Relaxed structures: P-31m BaSb2O6(11-20) on C2/m Ga2O3(100)

1 cell of BaSb2O6(11-20) on 3 of Ga2O3(100), with [0001] along [001]; the film is strained by +0.8% and −0.9% in the plane and +0.2% along its normal. The learned potential PET-MAD placed the film on the substrate, for up to three pairs of terminations. DFT then relaxed up to 6 Å on each side of the interface, with the rest of the substrate held and the rest of the film rigid, and the same atoms of each slab alone.

The interface (7 Ba, 48 Ga, 114 O and 14 Sb atoms), relaxed in r2SCAN+rVV10:
183
Lattice="0 5.807 0 -9.119 0 0 0 0 56" pbc="T T F"
O -7.601 1.219 7.337
O -4.562 1.219 7.337
O -1.522 1.219 7.337
O -7.599 4.522 7.355
O -4.56 4.522 7.355
O -1.52 4.522 7.355
Ga -6.081 5.777 7.614
Ga -3.042 5.777 7.614
Ga -0.002 5.777 7.614
Ga -7.6 2.866 8.214
Ga -4.56 2.866 8.214
Ga -1.52 2.866 8.214
O -6.08 2.854 9.276
O -3.04 2.854 9.276
O -0.001 2.854 9.276
O -6.079 5.8 9.504
O -3.04 5.8 9.504
O 0 5.8 9.504
Ga -7.599 5.769 10.519
Ga -4.559 5.769 10.519
Ga -1.52 5.769 10.519
Ga -6.081 2.958 11.225
Ga -3.042 2.958 11.225
Ga -0.002 2.958 11.225
O -7.6 1.573 11.429
O -4.561 1.573 11.429
O -1.521 1.573 11.429
O -7.601 4.153 11.36
O -4.561 4.153 11.36
O -1.522 4.153 11.36
O -6.079 2.749 13.248
O -3.04 2.749 13.248
O 0 2.749 13.248
O -6.079 0.141 13.336
O -3.04 0.141 13.336
O 0 0.141 13.336
Ga -7.599 1.353 13.416
Ga -4.559 1.353 13.416
Ga -1.52 1.353 13.416
Ga -6.079 4.341 14.224
Ga -3.04 4.341 14.224
Ga 0 4.341 14.224
O -7.599 1.485 15.347
O -4.559 1.485 15.347
O -1.52 1.485 15.347
O -7.599 4.299 15.263
O -4.559 4.299 15.263
O -1.52 4.299 15.263
Ga -6.079 1.442 16.385
Ga -3.04 1.442 16.385
Ga 0 1.442 16.385
Ga -7.599 4.431 17.193
Ga -4.559 4.431 17.193
Ga -1.52 4.431 17.193
O -6.079 5.643 17.273
O -3.04 5.643 17.273
O 0 5.643 17.273
O -6.079 3.035 17.361
O -3.04 3.035 17.361
O 0 3.035 17.361
O -7.599 4.206 19.19
O -4.559 4.206 19.19
O -1.52 4.206 19.19
O -7.599 1.599 19.278
O -4.559 1.599 19.278
O -1.52 1.599 19.278
Ga -6.079 2.811 19.358
Ga -3.04 2.811 19.358
Ga 0 2.811 19.358
Ga -7.599 5.799 20.165
Ga -4.559 5.799 20.165
Ga -1.52 5.799 20.165
O -6.079 5.756 21.204
O -3.04 5.756 21.204
O 0 5.756 21.204
O -6.079 2.943 21.288
O -3.04 2.943 21.288
O 0 2.943 21.288
Ga -7.599 2.9 22.327
Ga -4.559 2.9 22.327
Ga -1.52 2.9 22.327
Ga -6.079 0.081 23.134
Ga -3.04 0.081 23.134
Ga 0 0.081 23.134
O -7.599 1.293 23.214
O -4.559 1.293 23.214
O -1.52 1.293 23.214
O -7.599 4.492 23.302
O -4.559 4.492 23.302
O -1.52 4.492 23.302
O -6.075 5.669 25.122
O -3.044 5.669 25.121
O 0 5.664 25.128
O -6.067 3.053 25.222
O -3.052 3.053 25.221
O 0 3.059 25.236
Ga -7.592 4.261 25.288
Ga -4.559 4.273 25.291
Ga -1.528 4.261 25.287
Ga -6.075 1.448 26.106
Ga -3.044 1.448 26.106
Ga 0 1.442 26.109
O -7.591 1.424 27.132
O -1.528 1.424 27.132
O -4.56 1.346 27.155
O -7.569 4.425 27.202
O -4.56 4.41 27.221
O -1.551 4.424 27.202
Ga 0 4.447 28.187
Ga -6.072 4.339 28.253
Ga -3.048 4.339 28.253
O -6.095 2.703 29.043
O -3.025 2.703 29.043
O 0 0.219 29.081
Ga -7.672 1.535 29.072
Ga -1.447 1.535 29.072
Ga -4.56 1.597 29.067
O 0 2.881 29.167
O -6.025 5.804 29.42
O -3.094 5.804 29.42
O -7.527 1.434 30.951
O -1.592 1.434 30.952
O -4.559 1.568 31.067
Sb -6.105 0.33 31.519
Sb -3.014 0.33 31.52
O -4.56 4.939 31.854
Ba 0 3.132 31.984
O -7.212 4.813 32.506
O -1.907 4.813 32.506
O -6.222 1.194 33.327
O -2.897 1.194 33.328
O 0 1.159 33.661
Ba -4.56 3.108 34.023
Sb -7.568 0.047 34.21
Sb -1.552 0.046 34.211
O 0 4.636 34.638
O -6.33 4.71 35.252
O -2.792 4.709 35.252
O -7.427 1.123 35.879
O -1.687 1.117 35.881
O -4.556 1.185 36.259
Sb -6.086 0.059 36.879
Sb -3.035 0.058 36.879
Ba -9.118 2.963 36.876
O -4.566 4.739 37.496
O -7.383 4.744 37.903
O -1.759 4.733 37.91
O -6.297 1.181 38.519
O -2.806 1.187 38.513
O -9.116 1.185 38.923
Sb -7.595 0.058 39.543
Sb -1.526 0.059 39.542
Ba -4.559 2.963 39.54
O -0.006 4.739 40.159
O -6.319 4.733 40.573
O -2.823 4.744 40.566
O -7.366 1.187 41.177
O -1.738 1.181 41.182
O -4.556 1.185 41.586
Sb -6.086 0.059 42.206
Sb -3.035 0.058 42.206
Ba -9.118 2.963 42.203
O -4.566 4.739 42.823
O -7.383 4.744 43.23
O -1.759 4.733 43.236
O -6.313 1.187 43.848
O -2.812 1.185 43.849
O -0.006 1.222 44.334
Sb -7.592 0.06 44.876
Sb -1.537 0.059 44.878
Ba -4.563 2.78 45.091
O -0.004 4.751 45.518
O -6.341 4.598 45.767
O -2.788 4.597 45.77
O -7.205 1.08 46.565
O -1.923 1.079 46.566
O -4.562 0.937 47.468
Sb -6.094 5.453 47.517
Sb -3.032 5.451 47.52
Ba -0.003 3.106 47.595
O -4.564 4.221 47.84
O -7.398 4.776 48.637
O -1.73 4.772 48.641

The strained slab of P-31m BaSb2O6(11-20) alone (7 Ba, 42 O and 14 Sb atoms), relaxed in r2SCAN+rVV10:
63
Lattice="0 5.807 0 -9.119 0 0 0 0 32" pbc="T T F"
O -7.391 1.116 6.935
O -1.732 1.106 6.934
O -4.561 1.675 7.762
Sb -6.089 0.439 8.046
Sb -3.036 0.436 8.046
Ba -0.006 2.801 7.961
O -4.564 4.953 8.065
O -7.184 4.797 8.981
O -1.945 4.794 8.984
O -6.344 1.28 9.801
O -2.779 1.278 9.801
O -0.003 1.1 10
Ba -4.562 3.127 10.443
Sb -7.596 0.002 10.665
Sb -1.529 0.001 10.667
O -0.002 4.623 11.155
O -6.3 4.723 11.696
O -2.827 4.722 11.697
O -7.459 1.099 12.328
O -1.661 1.093 12.33
O -4.559 1.193 12.709
Sb -6.088 0.067 13.329
Sb -3.038 0.066 13.329
Ba -0.002 2.972 13.326
O -4.569 4.747 13.946
O -1.762 4.742 14.359
O -7.386 4.753 14.353
O -6.3 1.189 14.968
O -2.809 1.195 14.963
O 0.001 1.193 15.372
Sb -7.598 0.066 15.992
Sb -1.529 0.067 15.992
Ba -4.561 2.972 15.989
O -0.009 4.747 16.609
O -6.321 4.742 17.023
O -2.826 4.753 17.016
O -7.368 1.195 17.626
O -1.74 1.189 17.631
O -4.559 1.193 18.035
Sb -6.088 0.067 18.655
Sb -3.038 0.066 18.655
Ba -0.002 2.972 18.653
O -4.569 4.747 19.272
O -1.762 4.742 19.686
O -7.386 4.753 19.679
O -6.316 1.195 20.297
O -2.815 1.194 20.299
O -0.008 1.23 20.784
Sb -7.595 0.069 21.326
Sb -1.54 0.068 21.328
Ba -4.565 2.788 21.541
O -0.007 4.76 21.967
O -6.343 4.606 22.216
O -2.79 4.606 22.219
O -7.208 1.088 23.015
O -1.925 1.088 23.016
O -4.565 0.945 23.918
Ba -0.005 3.114 24.045
Sb -6.097 5.462 23.967
Sb -3.035 5.46 23.97
O -4.567 4.23 24.289
O -7.4 4.785 25.086
O -1.733 4.781 25.091
